Relaxed surfaces of BeCdGe2As4 (I-4)

Miller indices refer to the conventional cell with roughly a = 5.7 Å, c = 11.3 Å. A slab's termination, or an adsorbate's site, needn't be the most stable one. Unless it was free, the lattice is the bulk crystal's, which may come from another functional.

A (103) slab (32 As, 8 Be, 8 Cd and 16 Ge atoms), relaxed in r2SCAN with the first 22 atoms held:
64
Lattice="10.5582 0 0 3.0347 10.9066 0 0 0 26.8481" pbc="T T F"
As 7.35 5.155 11.383
As 8.867 10.608 11.383
Cd 8.188 0.66 11.866
Cd 9.705 6.113 11.866
As 11.378 4.18 12.271
As 12.895 9.633 12.271
Be 2.908 5.066 12.645
Be 4.426 10.52 12.645
As 4.388 3.331 12.943
As 5.905 8.784 12.943
Ge 6.67 4.02 13.424
Ge 8.188 9.473 13.424
As 8.118 2.146 13.983
As 9.635 7.6 13.983
Ge 10.432 2.973 14.203
Ge 11.949 8.426 14.203
As 1.28 0.968 14.5
As 2.798 6.421 14.5
Cd 3.636 1.926 14.983
Cd 5.153 7.379 14.983
As 6.826 5.447 15.388
As 8.343 10.9 15.388
As 9.769 10.247 7.573
Ge 4.812 0.682 7.955
As 7.795 5.767 7.972
As 11.545 3.958 8.109
As 2.891 9.445 8.141
Ge 8.755 0.265 8.5
Ge 10.086 5.822 8.633
Cd 5.424 10.197 8.609
Cd 3.364 4.565 8.934
As 7.081 7.953 9.024
As 5.308 2.8 9.076
Be 7.302 3.969 9.489
Be 8.931 9.206 9.565
As 8.855 2.246 9.799
As 10.578 7.715 9.943
Ge 11.22 2.768 10.278
Ge 2.373 8.275 10.271
As 2.113 0.819 10.778
As 3.711 6.321 10.807
Ge 4.399 1.712 11.134
Ge 6.02 7.168 11.094
Be 7.416 0.852 15.771
Be 8.865 6.329 15.778
As 10.415 4.648 16.085
As 11.868 10.005 16.111
Ge 3.593 10.846 16.623
Ge 2.146 5.414 16.657
As 5.026 8.949 17.001
As 3.652 3.511 17.106
Ge 7.356 9.55 17.265
Ge 5.973 4.303 17.365
As 7.368 2.241 17.661
As 8.419 7.387 17.761
Cd 9.905 2.872 17.908
Cd 11.098 8.481 18.236
Be 2.995 1.753 18.285
Be 4.518 7.259 18.274
As 0.915 1.063 18.718
As 2.377 6.63 18.717
Ge 6.698 0.211 18.773
As 6.447 6.18 18.918
As 4.337 0.172 19.158
